Relaxed crystal structures

Y2CoGe4 (Amm2), relaxed in r2SCAN:
{"group": "Amm2", "cell": {"a": 4.054, "b": 4.124, "c": 16.045}, "sites": [["Y", "2a", 0, 0, 0], ["Y", "2b", 0.5, 0, 0.2126], ["Co", "2a", 0, 0, 0.7965], ["Ge", "2a", 0, 0, 0.3637], ["Ge", "2a", 0, 0, 0.6544], ["Ge", "2b", 0.5, 0, 0.5546], ["Ge", "2b", 0.5, 0, 0.8628]]}

ScCoGe (P4/nmm), relaxed in r2SCAN:
{"group": "P4/nmm", "origin": 2, "cell": {"a": 3.889, "c": 6.328}, "sites": [["Sc", "2c", 0.25, 0.25, 0.6926], ["Co", "2a", 0.75, 0.25, 0], ["Ge", "2c", 0.25, 0.25, 0.2279]]}

ScCoGe (P-62m), relaxed in r2SCAN:
{"group": "P-62m", "cell": {"a": 6.617, "c": 3.705}, "sites": [["Sc", "3g", 0.5851, 0, 0.5], ["Co", "3f", 0.2428, 0, 0], ["Ge", "2c", "1/3", "2/3", 0], ["Ge", "1b", 0, 0, 0.5]]}

ScCoGe (I4/mmm), relaxed in r2SCAN:
{"group": "I4/mmm", "cell": {"a": 3.936, "c": 12.466}, "sites": [["Sc", "4e", 0, 0, 0.3528], ["Co", "4c", 0, 0.5, 0], ["Ge", "4e", 0, 0, 0.1171]]}
